Relaxed structures from a DFT study of these cases:
- an O vacancy with 2 Al in place of 2 Hf beside it near the interface of amorphous HfO2 on amorphous In2O3
- an O vacancy near the interface of amorphous HfO2 on amorphous In2O3

They can include metastable forms and reference structures, such as a clean host or a free molecule. Learned potentials proposed many of the starting structures, and made any amorphous part.

A periodic cell (Al2Hf38In52O157, charge +2), relaxed in HSE06:
249
Lattice="11 0 0 0 11 0 0 0 26.2338" pbc="T T T"
O 10.865 9.531 0.04
O 9.496 7.157 0.241
Hf 7.701 8.161 0.236
O 5.792 9.482 0.29
O 0.03 4.586 0.434
Hf 5.64 5.534 0.38
O 3.926 6.48 0.48
In 9.816 0.283 0.632
O 1.048 0.881 0.591
In 1.825 5.722 0.58
O 7.733 0.918 0.742
O 2.736 3.723 1
O 2.747 9.754 1.111
In 5.741 0.379 1.413
In 0.785 2.939 1.446
In 4.207 8.329 1.367
O 3.797 1.327 1.616
O 6.582 7.106 1.613
O 8.665 9.351 1.683
O 9.921 1.996 1.922
In 10.753 8.365 1.937
In 7.963 2.883 2.074
O 1.542 7.267 2.064
O 5.583 4.644 2.151
In 2.132 0.198 2.483
O 6.133 2.055 2.643
In 4.221 3.108 2.734
O 1.042 4.787 2.938
O 8.316 4.74 3.003
O 0.25 10.177 3.105
O 5.686 10.244 3.247
O 1.379 1.989 3.307
O 4.218 7.612 3.342
In 7.513 9.242 3.365
In 6.603 5.922 3.464
In 10.184 5.333 3.643
O 10.076 7.44 3.741
In 2.372 6.48 3.802
In 10.309 1.469 3.949
O 8.279 2.042 4.122
O 3.516 4.549 4.205
O 7.215 7.594 4.462
O 2.717 10.586 4.503
In 6.374 0.989 4.567
O 4.388 2.051 4.662
In 1.606 3.641 4.691
O 10.464 3.438 4.807
In 4.25 9.073 4.851
O 7.933 10.467 4.964
In 0.846 9.625 5.076
O 2.268 8.059 5.311
O 6.447 5.025 5.437
In 8.347 3.578 5.583
O 1.308 5.61 5.611
In 8.993 7.522 5.621
O 10.724 0.475 5.699
O 9.262 5.495 5.698
In 4.82 3.75 5.84
In 3.245 0.902 6.115
O 5.144 10.72 6.142
O 6.72 2.406 6.229
O 1.857 2.551 6.436
O 10.395 8.889 6.473
O 4.674 7.928 6.613
In 9.025 10.545 6.68
In 10.791 4.95 7.04
In 2.644 6.725 7.018
In 6.05 6.337 7.157
O 7.645 7.838 7.174
O 4.211 5.216 7.279
In 0.363 1.573 7.523
O 4.243 2.353 7.474
O 9.68 3.111 7.478
O 1.921 10.89 7.534
In 6.028 1.324 7.818
In 5.784 9.313 7.837
O 7.452 10.736 8.105
O 1.586 4.985 8.173
O 10.172 0.079 8.399
O 10.122 6.419 8.38
In 0.363 9.214 8.548
In 2.983 3.584 8.572
O 1.706 7.659 8.61
O 7.325 5.089 8.663
O 4.747 10.905 8.926
In 8.299 7.132 9.081
O 6.001 7.612 9.056
O 1.526 2.119 9.365
In 8.738 3.443 9.404
In 2.702 0.308 9.497
O 6.659 2.301 9.571
O 9.578 8.839 9.717
In 0.726 6.003 9.768
In 8.714 10.778 10.024
O 10.452 4.316 10.099
In 6.039 4.366 10.157
O 4.067 3.996 10.261
O 1.384 9.961 10.33
In 5.646 0.766 10.748
O 9.309 1.75 10.691
O 6.625 9.907 10.825
In 0.379 2.783 11.12
O 3.623 7.3 11.121
In 5.665 7.88 11.091
O 7.928 7.263 11.183
O 3.686 0.93 11.254
O 7.766 4.084 11.408
O 1.699 4.787 11.475
O 0.472 7.195 11.492
In 2.111 8.533 11.57
O 5.744 5.812 11.67
In 9.676 8.252 11.825
In 3.689 5.324 11.991
O 8.94 10.239 12.13
O 6.594 1.112 12.56
In 8.242 2.442 12.556
In 7.658 5.774 12.661
O 1.217 1.684 12.759
In 3.258 2.054 12.906
O 10.275 3.615 12.882
In 0.26 5.435 12.899
In 6.96 10.109 12.989
O 4.524 3.608 13.184
O 5.64 8.543 13.159
O 9.459 6.654 13.39
O 2.843 9.015 13.434
O 10.729 8.927 13.581
In 9.819 10.691 14.018
O 9.361 1.651 14.11
O 3.807 6.126 14.063
O 1.61 4.031 14.19
Hf 0.298 2.588 14.486
O 7.285 3.017 14.524
O 6.741 5.632 14.515
O 3.67 0.874 14.571
O 0.809 6.347 14.744
Hf 4.273 8.025 14.655
In 2.048 10.389 14.667
O 7.98 10.087 14.834
Hf 5.511 3.903 14.921
Hf 10.447 7.648 15.136
O 0.422 0.498 15.173
Hf 2.473 5.392 15.496
Al 8.5 2.353 15.662
O 9.906 3.523 15.764
O 0.924 8.882 15.804
O 5.798 7.994 15.897
O 3.563 3.743 15.961
O 9.136 6.293 16.134
O 3.587 9.709 16.058
Hf 4.696 0.605 16.298
Hf 7.032 6.594 16.266
O 3.123 7.178 16.296
O 5.672 2.367 16.413
O 1.073 2.376 16.544
O 9.073 0.82 16.555
Al 8.051 10.335 16.614
O 5.667 5.102 16.681
O 9.463 8.803 16.857
O 8.032 8.504 16.995
O 6.341 10.675 17.18
O 8.008 3.19 17.287
Hf 9.372 4.683 17.3
Hf 2.189 8.597 17.313
Hf 0.024 0.916 17.442
O 1.755 5.022 17.39
O 3.415 0.993 17.672
Hf 2.564 3.147 17.684
Hf 6.251 3.823 18.038
O 0.641 7.422 18.067
O 0.78 10.191 18.08
O 7.591 5.589 18.198
O 4.411 3.249 18.623
O 8.512 10.31 18.73
O 10.611 4.482 18.801
O 1.439 1.683 19.012
O 10 1.678 19.038
Hf 10.221 8.741 18.987
O 3.098 9.222 19.123
Hf 6.539 9.855 19.066
O 5.935 8.012 19.21
Hf 1.222 5.849 19.319
O 3.121 6.432 19.522
Hf 2.88 0.254 19.56
O 2.15 3.936 19.66
O 8.942 7.425 19.751
O 4.989 10.844 19.885
O 6.098 4.502 20.072
Hf 7.147 6.486 20.138
Hf 0.213 3.003 20.173
Hf 4.006 7.831 20.438
Hf 8.938 0.632 20.455
O 0.381 7.605 20.538
O 10.429 10.057 20.475
O 7.191 1.868 20.567
Hf 4.114 3.68 20.559
O 3.623 1.723 20.883
O 7.213 10.312 21.012
O 0.283 5.007 21.159
O 8.44 5.221 21.193
O 1.886 10.808 21.306
O 9.575 2.529 21.356
O 5.487 6.847 21.369
Hf 5.67 0.83 21.626
Hf 7.445 3.575 21.805
Hf 0.839 9.159 21.835
Hf 9.865 6.621 21.85
O 1.082 2.553 22.026
O 3.203 4.758 21.966
O 7.83 7.622 22.006
O 2.766 8.158 21.977
O 5.389 2.877 22.157
O 9.241 0.235 22.438
O 9.996 8.588 22.69
O 4.238 10.97 22.742
Hf 2.477 1.154 22.886
Hf 8.047 9.617 22.903
Hf 1.31 4.533 22.995
O 6.408 4.902 23.073
O 0.716 6.596 23.081
Hf 10.216 1.873 23.319
Hf 6.41 6.908 23.33
O 6.744 0.397 23.488
O 8.169 2.857 23.505
Hf 4.415 4.483 23.631
O 6.144 8.932 23.59
O 3.02 2.893 23.845
O 4.499 6.539 23.837
O 0.8 0.676 23.859
O 9.321 6.3 23.889
O 1.149 9.107 23.873
O 10.748 3.754 23.994
Hf 2.592 7.383 23.997
O 2.499 5.297 24.473
Hf 5.008 10.356 24.559
Hf 10.456 7.93 24.721
O 8.556 9.062 24.811
O 3.149 0.519 24.89
O 3.493 8.986 24.926
O 9.354 1.231 25.052
Hf 7.433 1.877 25.133
O 6.844 6.636 25.343
In 9.447 4.829 25.39
O 5.043 3.952 25.488
O 5.506 1.166 25.604
O 1.24 7.336 25.584
Hf 1.757 10.213 25.586
In 3.607 2.319 25.907
O 7.866 3.672 26.212

A periodic cell (Al2Hf38In52O157, charge +2), relaxed in HSE06:
249
Lattice="11 0 0 0 11 0 0 0 26.2338" pbc="T T T"
O 10.864 9.517 0.033
O 9.473 7.173 0.272
Hf 7.682 8.154 0.25
O 5.766 9.49 0.269
Hf 5.529 5.564 0.354
O 10.965 4.567 0.466
O 3.824 6.51 0.501
In 9.795 0.255 0.622
O 1.04 0.875 0.558
O 7.718 0.868 0.712
In 1.74 5.732 0.712
O 2.697 3.723 0.973
O 2.747 9.773 1.089
In 5.722 0.388 1.391
In 0.766 2.895 1.39
In 4.203 8.348 1.396
O 3.782 1.343 1.595
O 6.481 7.16 1.617
O 8.653 9.355 1.688
O 9.903 1.972 1.892
In 7.96 2.897 2.044
In 10.722 8.402 1.954
O 5.546 4.67 2.119
O 1.524 7.356 2.108
In 2.127 0.207 2.466
O 6.128 2.075 2.604
In 4.202 3.121 2.711
O 1.062 4.875 2.916
O 8.288 4.763 2.984
O 0.226 10.227 3.119
O 5.671 10.259 3.226
O 1.376 2.017 3.272
In 6.57 5.946 3.443
O 4.197 7.629 3.372
In 7.493 9.257 3.367
In 10.165 5.351 3.605
O 10.057 7.451 3.74
In 2.351 6.528 3.841
In 10.303 1.459 3.917
O 8.277 2.06 4.088
O 3.508 4.56 4.195
In 6.38 1.014 4.536
O 7.212 7.603 4.46
O 2.711 10.608 4.482
O 4.397 2.07 4.635
O 10.457 3.458 4.716
In 1.589 3.671 4.666
In 4.244 9.097 4.869
O 7.947 10.497 4.936
In 0.852 9.666 5.096
O 6.444 5.058 5.419
O 2.265 8.098 5.358
In 8.363 3.6 5.545
O 1.319 5.627 5.634
In 8.994 7.534 5.618
O 10.729 0.514 5.699
O 9.284 5.506 5.704
In 4.825 3.776 5.813
In 3.25 0.942 6.081
O 5.144 10.739 6.108
O 6.726 2.441 6.194
O 1.856 2.598 6.426
O 10.396 8.906 6.469
O 4.69 7.942 6.626
In 9.04 10.568 6.663
In 10.801 4.996 7.077
In 2.653 6.754 7.056
In 6.071 6.351 7.156
O 7.656 7.863 7.181
O 4.218 5.232 7.278
O 4.256 2.371 7.449
O 9.699 3.132 7.439
In 0.385 1.585 7.526
O 1.951 10.927 7.499
In 6.047 1.339 7.778
In 5.827 9.341 7.807
O 7.471 10.763 8.04
O 1.592 5.047 8.217
O 10.201 0.071 8.399
O 10.128 6.477 8.406
In 2.994 3.624 8.523
In 0.366 9.227 8.584
O 7.314 5.151 8.655
O 1.725 7.692 8.659
O 4.806 10.921 8.913
In 8.312 7.205 9.112
O 6.017 7.673 9.072
In 2.768 0.327 9.449
O 1.581 2.142 9.351
In 8.74 3.446 9.351
O 6.674 2.35 9.513
In 0.703 6.053 9.826
O 9.639 8.839 9.813
O 10.464 4.317 10.028
In 6.034 4.393 10.133
In 8.779 10.754 10.07
O 4.059 4.039 10.242
O 1.456 10.005 10.318
O 9.365 1.737 10.628
In 5.743 0.817 10.735
O 6.834 10.053 10.783
In 0.46 2.866 11.093
O 3.66 7.267 11.121
In 5.7 7.9 11.09
O 3.772 0.892 11.218
O 7.878 7.358 11.205
O 7.784 4.056 11.313
O 1.647 4.828 11.531
In 2.175 8.55 11.528
O 0.501 7.272 11.561
O 5.763 5.804 11.739
In 3.667 5.31 11.984
In 9.682 8.23 12.004
O 9.051 10.241 12.281
In 8.405 2.426 12.435
O 6.675 1.215 12.582
In 7.691 5.728 12.573
O 1.252 1.768 12.747
O 10.287 3.559 12.844
In 3.29 1.973 12.852
O 5.461 8.88 12.942
In 0.231 5.468 13.03
In 7.021 10.196 13.021
O 4.473 3.578 13.142
O 9.434 6.49 13.261
O 2.781 8.873 13.467
O 10.557 8.834 13.962
O 3.875 6.006 14.102
O 9.266 1.683 14.191
O 1.507 4.116 14.283
In 9.756 10.683 14.257
O 7.345 3.341 14.412
Hf 0.301 2.573 14.484
O 7.21 4.786 14.496
Hf 4.415 8.021 14.545
O 3.665 0.932 14.589
In 2.258 10.365 14.747
Hf 5.263 3.982 14.936
O 0.784 6.453 14.886
O 6.262 7.331 14.902
O 7.855 10.159 14.971
O 0.518 0.458 15.121
Hf 2.433 5.502 15.537
Al 8.565 2.404 15.739
O 9.886 3.661 15.706
Hf 10.688 7.901 15.657
O 4.197 9.664 15.823
O 3.488 3.791 15.963
O 1.376 8.969 16.007
O 5.701 2.484 16.233
Hf 4.818 0.605 16.291
O 9.108 6.566 16.317
O 3.359 7.208 16.332
O 9.137 0.893 16.594
O 0.962 2.335 16.575
O 5.696 5.246 16.633
Hf 7.105 6.897 16.559
Al 8.146 10.291 16.78
O 9.852 9.418 16.937
O 7.994 3.259 17.257
Hf 9.356 4.761 17.264
O 7.268 8.661 17.334
O 6.446 10.996 17.321
Hf 0.088 0.728 17.444
O 1.692 5.033 17.383
O 3.428 0.968 17.576
Hf 2.337 8.349 17.631
Hf 2.497 3.131 17.672
O 0.497 7.394 17.925
Hf 6.22 3.911 17.973
O 7.587 5.582 18.261
O 1.189 10.186 18.323
O 4.383 3.272 18.555
O 10.545 4.439 18.772
O 8.482 10.305 18.822
O 10.069 1.54 19.048
O 1.479 1.708 18.983
Hf 10.121 8.773 18.976
Hf 6.504 9.796 19.012
O 3.405 9.203 19.15
O 2.907 6.707 19.245
Hf 1.104 5.809 19.316
O 5.846 7.941 19.391
Hf 2.866 0.193 19.48
O 2.134 3.984 19.629
O 8.907 7.42 19.75
O 5.012 10.954 19.813
O 6.07 4.477 20.039
Hf 0.198 2.943 20.145
Hf 7.113 6.456 20.21
Hf 8.908 0.604 20.465
Hf 4.112 3.61 20.531
O 0.373 7.576 20.485
Hf 4.002 7.73 20.5
O 10.416 10.025 20.484
O 7.201 1.845 20.602
O 3.571 1.701 20.871
O 7.157 10.262 21.023
O 0.25 4.974 21.125
O 8.434 5.181 21.216
O 9.577 2.497 21.337
O 1.91 10.728 21.273
O 5.421 6.689 21.449
Hf 5.653 0.789 21.568
Hf 7.437 3.538 21.821
Hf 0.82 9.117 21.828
O 3.219 4.772 21.885
Hf 9.848 6.587 21.865
O 1.076 2.514 21.981
O 7.787 7.569 22.009
O 2.738 8.09 22.001
O 5.375 2.857 22.128
O 9.221 0.198 22.441
O 9.966 8.546 22.681
O 4.245 10.934 22.717
Hf 2.488 1.112 22.827
Hf 8.002 9.592 22.895
Hf 1.311 4.493 22.955
O 6.419 4.849 23.117
O 0.686 6.547 23.052
Hf 10.22 1.825 23.298
Hf 6.409 6.858 23.382
O 6.749 0.342 23.513
O 8.189 2.816 23.498
Hf 4.401 4.457 23.596
O 6.109 8.883 23.586
O 0.806 0.619 23.806
O 3.007 2.871 23.78
O 9.288 6.267 23.902
O 4.506 6.502 23.926
O 1.113 9.046 23.884
O 10.764 3.711 23.976
Hf 2.562 7.333 24.035
O 2.494 5.253 24.401
Hf 4.996 10.335 24.551
Hf 10.422 7.904 24.738
O 8.521 9.026 24.808
O 3.143 0.514 24.855
O 3.458 8.974 24.913
O 9.372 1.19 25.035
Hf 7.434 1.813 25.111
In 9.432 4.753 25.35
O 6.841 6.602 25.385
O 4.988 3.959 25.479
O 5.484 1.168 25.583
O 1.185 7.24 25.585
Hf 1.748 10.212 25.554
In 3.586 2.317 25.877
O 7.875 3.601 26.185

A periodic cell (Al2Hf38In52O157, charge +1, net moment 1 μB), relaxed in HSE06:
249
Lattice="11 0 0 0 11 0 0 0 26.2338" pbc="T T T"
O 10.869 9.512 0.024
Hf 7.7 8.143 0.224
O 9.5 7.161 0.253
O 5.795 9.473 0.261
O 0.006 4.559 0.423
Hf 5.572 5.538 0.358
O 3.871 6.488 0.501
In 9.827 0.259 0.609
O 1.06 0.863 0.566
In 1.791 5.707 0.602
O 7.741 0.872 0.719
O 2.723 3.699 0.991
O 2.752 9.727 1.096
In 5.744 0.367 1.383
In 0.779 2.913 1.429
In 4.243 8.33 1.384
O 3.796 1.307 1.598
O 6.514 7.14 1.617
O 8.657 9.326 1.684
O 9.919 1.967 1.903
In 10.725 8.347 1.923
In 7.964 2.866 2.039
O 5.567 4.644 2.13
O 1.503 7.254 2.082
In 2.127 0.174 2.459
O 6.131 2.047 2.614
In 4.212 3.095 2.71
O 1.034 4.774 2.925
O 8.309 4.735 2.965
O 0.233 10.172 3.097
O 5.679 10.232 3.221
O 1.377 1.969 3.293
In 6.598 5.908 3.445
O 4.192 7.606 3.358
In 7.497 9.22 3.359
In 10.172 5.316 3.633
O 10.064 7.423 3.744
In 2.353 6.473 3.81
In 10.302 1.438 3.929
O 8.271 2.029 4.099
O 3.506 4.529 4.193
In 6.372 0.977 4.546
O 7.211 7.571 4.459
O 2.702 10.574 4.494
O 4.393 2.035 4.646
In 1.59 3.626 4.679
O 10.451 3.415 4.771
In 4.23 9.06 4.866
O 7.927 10.453 4.954
In 0.831 9.616 5.069
O 2.252 8.052 5.329
O 6.449 5.009 5.426
In 8.357 3.551 5.582
O 1.302 5.591 5.616
In 8.992 7.503 5.62
O 10.718 0.47 5.698
O 9.269 5.472 5.704
In 4.819 3.739 5.822
In 3.239 0.897 6.101
O 5.128 10.696 6.127
O 6.722 2.384 6.22
O 1.852 2.55 6.431
O 10.387 8.882 6.47
O 4.673 7.907 6.622
In 9.021 10.538 6.677
In 2.639 6.717 7.031
In 10.788 4.948 7.073
In 6.06 6.316 7.163
O 7.651 7.818 7.175
O 4.212 5.2 7.27
In 0.368 1.565 7.532
O 4.244 2.342 7.464
O 9.676 3.098 7.467
O 1.931 10.901 7.535
In 6.03 1.318 7.822
In 5.792 9.304 7.827
O 7.45 10.727 8.086
O 1.594 5.004 8.19
O 10.171 0.068 8.401
O 10.131 6.437 8.392
In 2.991 3.591 8.56
O 1.706 7.665 8.621
In 0.363 9.216 8.566
O 7.321 5.084 8.671
O 4.767 10.891 8.934
In 8.308 7.139 9.1
O 6.016 7.615 9.057
O 1.544 2.131 9.367
In 8.731 3.413 9.413
In 2.725 0.325 9.496
O 6.652 2.301 9.575
In 0.724 6.015 9.802
O 9.6 8.83 9.754
O 10.464 4.295 10.034
In 8.734 10.756 10.063
In 6.04 4.366 10.179
O 4.057 4.024 10.258
O 1.406 9.983 10.326
O 9.301 1.736 10.698
In 5.69 0.74 10.767
O 6.706 9.914 10.825
In 0.423 2.848 11.141
O 3.634 7.322 11.093
In 5.69 7.879 11.088
O 3.728 0.952 11.242
O 7.937 7.262 11.195
O 7.769 4.074 11.416
O 1.666 4.821 11.503
O 0.495 7.225 11.525
In 2.132 8.557 11.572
O 5.749 5.818 11.68
In 9.688 8.235 11.903
In 3.677 5.352 11.985
O 8.995 10.227 12.181
O 6.63 1.08 12.588
In 8.268 2.437 12.57
In 7.673 5.769 12.681
O 1.274 1.741 12.771
In 3.315 2.065 12.904
O 10.285 3.629 12.866
In 0.249 5.486 13.009
In 7.022 10.083 13.04
O 5.648 8.562 13.118
O 4.543 3.647 13.188
O 9.459 6.645 13.413
O 2.901 9.097 13.403
O 10.766 8.92 13.67
O 3.726 6.198 14.002
O 9.396 1.649 14.116
In 9.848 10.686 14.096
O 1.582 4.091 14.208
Hf 0.306 2.61 14.492
O 7.297 2.982 14.533
O 6.753 5.614 14.533
O 3.77 0.901 14.566
Hf 4.271 8.062 14.614
In 2.16 10.45 14.707
Hf 5.539 3.906 14.935
O 0.763 6.371 14.899
O 8.064 9.92 14.881
O 0.492 0.511 15.169
Hf 10.521 7.82 15.329
Hf 2.48 5.429 15.516
Al 8.524 2.345 15.688
O 9.886 3.599 15.708
O 5.88 8.041 15.76
O 1.18 8.897 15.793
O 3.557 3.755 15.938
O 3.715 9.717 16.069
O 9.12 6.444 16.245
Hf 4.786 0.627 16.32
Hf 7.028 6.611 16.308
O 3.281 7.151 16.323
O 5.704 2.422 16.444
O 9.117 0.816 16.535
O 1.018 2.398 16.557
O 5.67 5.117 16.694
Al 8.227 10.182 16.692
O 9.81 9.174 16.878
O 6.422 10.758 17.155
O 8.048 3.209 17.294
Hf 9.388 4.72 17.277
O 7.443 8.497 17.304
Hf 0.087 0.839 17.416
O 1.768 5.029 17.399
Hf 2.335 8.564 17.359
O 3.457 1.047 17.642
Hf 2.567 3.14 17.677
Hf 6.271 3.821 18.042
O 0.692 7.44 18.031
O 1.195 10.294 18.131
O 7.585 5.568 18.219
O 4.405 3.303 18.609
O 8.494 10.276 18.739
O 10.603 4.472 18.786
Hf 10.192 8.694 18.902
O 10.03 1.599 19.014
O 1.45 1.704 18.98
Hf 6.527 9.771 18.975
O 3.223 9.128 19.178
Hf 1.226 5.83 19.317
O 5.858 7.954 19.364
Hf 2.839 0.176 19.462
O 3.13 6.371 19.531
O 2.137 3.922 19.661
O 8.942 7.392 19.704
O 5 10.882 19.76
Hf 0.208 2.968 20.14
O 6.119 4.458 20.086
Hf 7.14 6.448 20.153
Hf 8.929 0.582 20.411
O 10.461 10.008 20.385
O 7.2 1.833 20.548
O 0.394 7.538 20.529
Hf 4.027 7.726 20.505
Hf 4.099 3.647 20.55
O 3.606 1.69 20.844
O 7.175 10.261 20.974
O 0.278 4.966 21.158
O 8.442 5.182 21.207
O 9.574 2.485 21.325
O 1.901 10.752 21.269
O 5.485 6.697 21.446
Hf 5.64 0.784 21.515
Hf 7.442 3.526 21.792
Hf 9.878 6.573 21.841
Hf 0.835 9.116 21.8
O 1.078 2.507 21.998
O 3.203 4.734 21.969
O 7.824 7.58 21.979
O 2.747 8.09 22.017
O 5.383 2.834 22.128
O 9.255 0.17 22.385
O 9.992 8.546 22.659
O 4.257 10.925 22.697
Hf 2.49 1.108 22.831
Hf 8.02 9.579 22.863
Hf 1.312 4.484 22.985
O 6.432 4.818 23.132
O 0.678 6.53 23.11
Hf 10.225 1.811 23.272
Hf 6.451 6.833 23.346
O 6.762 0.326 23.482
O 8.19 2.789 23.479
Hf 4.421 4.437 23.625
O 6.133 8.86 23.574
O 0.816 0.62 23.815
O 3.014 2.851 23.823
O 9.275 6.265 23.887
O 4.532 6.479 23.91
O 1.133 9.054 23.859
O 10.751 3.688 23.979
Hf 2.595 7.334 24.013
O 2.492 5.253 24.466
Hf 5.019 10.323 24.519
Hf 10.448 7.892 24.705
O 8.541 9.012 24.782
O 3.158 0.478 24.852
O 3.491 8.955 24.906
O 9.37 1.153 25.01
Hf 7.447 1.797 25.09
In 9.439 4.752 25.341
O 6.858 6.587 25.377
O 5.003 3.93 25.507
O 5.504 1.141 25.574
O 1.231 7.308 25.587
Hf 1.765 10.172 25.552
In 3.586 2.28 25.886
O 7.888 3.589 26.177

A periodic cell (Al2Hf38In52O157), relaxed in HSE06:
249
Lattice="11 0 0 0 11 0 0 0 26.2338" pbc="T T T"
O 10.859 9.509 0.027
O 9.493 7.155 0.248
Hf 7.685 8.132 0.184
Hf 5.545 5.54 0.331
O 5.793 9.467 0.258
O 10.981 4.569 0.416
O 3.849 6.491 0.519
In 9.813 0.248 0.589
O 1.056 0.863 0.556
In 1.774 5.709 0.599
O 7.728 0.873 0.716
O 2.705 3.685 0.998
O 2.735 9.719 1.097
In 5.736 0.361 1.364
In 0.76 2.911 1.412
In 4.24 8.337 1.375
O 3.792 1.296 1.586
O 6.508 7.142 1.613
O 8.644 9.322 1.666
O 9.91 1.959 1.883
In 10.706 8.346 1.904
In 7.952 2.851 2.022
O 5.559 4.649 2.115
O 1.474 7.247 2.102
In 2.114 0.172 2.443
O 6.116 2.046 2.603
In 4.202 3.099 2.689
O 1.018 4.77 2.92
O 8.287 4.699 3.021
O 0.215 10.18 3.105
O 5.677 10.233 3.218
O 1.366 1.965 3.283
In 7.495 9.212 3.342
In 6.578 5.918 3.43
O 4.187 7.614 3.359
In 10.165 5.328 3.627
O 10.029 7.43 3.733
In 2.353 6.474 3.808
In 10.3 1.418 3.91
O 8.267 1.992 4.076
O 3.492 4.538 4.185
In 6.365 0.972 4.532
O 7.191 7.574 4.462
O 2.696 10.577 4.495
O 4.384 2.047 4.636
O 10.431 3.407 4.745
In 1.571 3.625 4.667
In 4.234 9.07 4.864
O 7.916 10.428 4.962
In 0.827 9.619 5.069
O 2.252 8.053 5.33
O 6.434 5.03 5.424
In 8.354 3.564 5.519
O 1.287 5.59 5.614
In 8.975 7.513 5.62
O 10.715 0.476 5.701
O 9.271 5.482 5.71
In 4.808 3.757 5.806
In 3.236 0.909 6.099
O 5.128 10.719 6.126
O 6.727 2.401 6.189
O 1.846 2.548 6.411
O 10.383 8.885 6.47
O 4.677 7.933 6.634
In 9.023 10.546 6.676
In 2.633 6.725 7.025
In 10.782 4.966 7.093
In 6.06 6.334 7.167
O 7.646 7.833 7.19
O 4.213 5.222 7.268
In 0.369 1.583 7.531
O 4.245 2.375 7.453
O 9.686 3.112 7.463
O 1.93 10.913 7.55
In 6.037 1.351 7.798
In 5.792 9.323 7.846
O 7.451 10.754 8.092
O 1.608 5.022 8.192
O 10.178 0.08 8.405
O 10.133 6.466 8.408
In 3.023 3.625 8.584
O 1.709 7.683 8.612
In 0.366 9.232 8.583
O 7.325 5.122 8.683
O 4.763 10.932 8.916
In 8.302 7.157 9.125
O 6.017 7.64 9.092
O 1.567 2.155 9.361
In 8.742 3.446 9.404
In 2.718 0.334 9.512
O 6.657 2.353 9.547
In 0.746 6.054 9.805
O 9.589 8.857 9.764
O 10.494 4.314 10.001
In 8.73 10.788 10.065
In 6.065 4.418 10.217
O 4.085 4.058 10.286
O 1.426 9.971 10.355
In 5.684 0.793 10.724
O 9.291 1.769 10.68
O 6.668 9.943 10.829
In 0.467 2.901 11.132
O 3.635 7.337 11.137
In 5.688 7.906 11.138
O 3.731 0.963 11.25
O 7.941 7.272 11.233
O 7.801 4.151 11.428
O 1.694 4.873 11.49
O 0.483 7.255 11.54
O 5.759 5.846 11.744
In 2.142 8.577 11.658
In 9.674 8.276 11.912
In 3.696 5.371 12.056
O 8.966 10.264 12.182
O 6.609 1.166 12.532
In 8.272 2.483 12.541
O 1.31 1.792 12.74
O 10.325 3.683 12.84
In 7.658 5.813 12.779
In 3.359 2.058 12.939
In 0.271 5.522 13.002
In 6.972 10.173 13.022
O 4.565 3.661 13.236
O 5.687 8.579 13.186
O 9.46 6.704 13.473
O 2.928 9.044 13.494
O 10.747 8.971 13.667
O 9.439 1.708 14.059
O 3.825 6.201 14.092
In 9.824 10.727 14.113
O 1.642 4.118 14.19
Hf 0.357 2.64 14.463
O 7.316 3.048 14.489
O 3.764 0.867 14.584
O 6.794 5.668 14.667
Hf 4.366 8.07 14.757
In 2.151 10.385 14.792
O 0.783 6.39 14.865
O 7.934 10.219 14.866
Hf 5.56 3.966 14.991
O 0.514 0.531 15.14
Hf 10.474 7.795 15.285
Hf 2.486 5.462 15.544
Al 8.568 2.423 15.61
O 9.934 3.651 15.659
O 5.973 8.069 15.924
O 1.098 8.86 15.851
O 3.594 3.816 15.979
O 3.713 9.705 16.131
Hf 4.784 0.611 16.326
O 9.139 6.448 16.332
O 5.734 2.401 16.432
O 3.257 7.184 16.38
O 9.196 0.93 16.489
O 1.073 2.441 16.513
Hf 7.061 6.637 16.527
O 9.565 9.168 16.686
Al 8.214 10.434 16.654
O 5.719 5.116 16.813
O 6.409 10.613 17.117
O 8.079 3.188 17.23
Hf 9.432 4.681 17.294
Hf 0.159 0.904 17.396
O 1.715 5.057 17.396
Hf 2.213 8.521 17.462
O 3.494 1.09 17.648
Hf 2.575 3.192 17.703
O 1.336 10.399 17.978
Hf 6.316 3.747 18.099
O 0.509 7.486 18.109
O 7.681 5.398 18.31
O 7.686 7.995 18.292
O 4.405 3.304 18.62
O 8.421 10.402 18.607
Hf 9.738 8.552 18.721
O 10.617 4.392 18.815
O 10.068 1.552 19.02
O 1.465 1.736 18.951
Hf 6.494 9.688 18.971
O 3.063 9.086 19.299
Hf 2.832 0.157 19.437
Hf 1.137 5.835 19.393
O 5.625 7.968 19.449
O 3.055 6.344 19.484
O 2.125 3.932 19.691
O 4.957 10.852 19.722
O 9.266 6.995 19.907
O 6.095 4.426 20.099
Hf 7.192 6.543 20.055
Hf 0.216 2.928 20.169
O 10.314 9.783 20.211
Hf 8.908 0.555 20.357
O 7.173 1.813 20.495
Hf 4.085 3.65 20.561
Hf 3.949 7.628 20.566
O 0.611 7.369 20.737
O 3.587 1.675 20.838
O 7.17 10.238 20.913
O 0.24 4.876 21.225
O 1.791 10.78 21.229
O 9.55 2.441 21.306
O 8.316 5.191 21.314
Hf 5.608 0.759 21.467
O 5.493 6.613 21.457
Hf 0.784 9.077 21.733
Hf 7.383 3.513 21.788
Hf 9.897 6.481 21.85
O 7.784 7.66 21.885
O 1.054 2.463 22.029
O 3.182 4.737 21.997
O 5.352 2.798 22.125
O 2.763 8.098 22.121
O 9.305 0.097 22.311
O 9.996 8.48 22.643
O 4.236 10.883 22.663
Hf 2.463 1.064 22.822
Hf 8.022 9.544 22.835
Hf 1.304 4.429 23.055
Hf 10.2 1.766 23.249
O 6.406 4.739 23.218
O 0.608 6.415 23.272
Hf 6.497 6.767 23.28
O 6.75 0.29 23.424
O 8.18 2.736 23.454
O 6.153 8.803 23.602
Hf 4.403 4.421 23.651
O 0.802 0.592 23.841
O 2.963 2.832 23.827
O 1.108 9.023 23.838
O 9.143 6.262 23.887
O 4.558 6.448 23.944
O 10.72 3.627 24.01
Hf 2.605 7.317 24.043
O 2.499 5.229 24.524
Hf 5.02 10.288 24.481
Hf 10.448 7.855 24.686
O 3.152 0.446 24.832
O 8.56 9.005 24.761
O 3.493 8.938 24.922
O 9.33 1.08 24.973
Hf 7.431 1.774 25.066
In 9.409 4.744 25.319
O 6.842 6.577 25.377
O 5.498 1.106 25.539
O 4.967 3.897 25.54
Hf 1.746 10.138 25.526
O 1.247 7.357 25.629
In 3.551 2.247 25.878
O 7.884 3.558 26.163
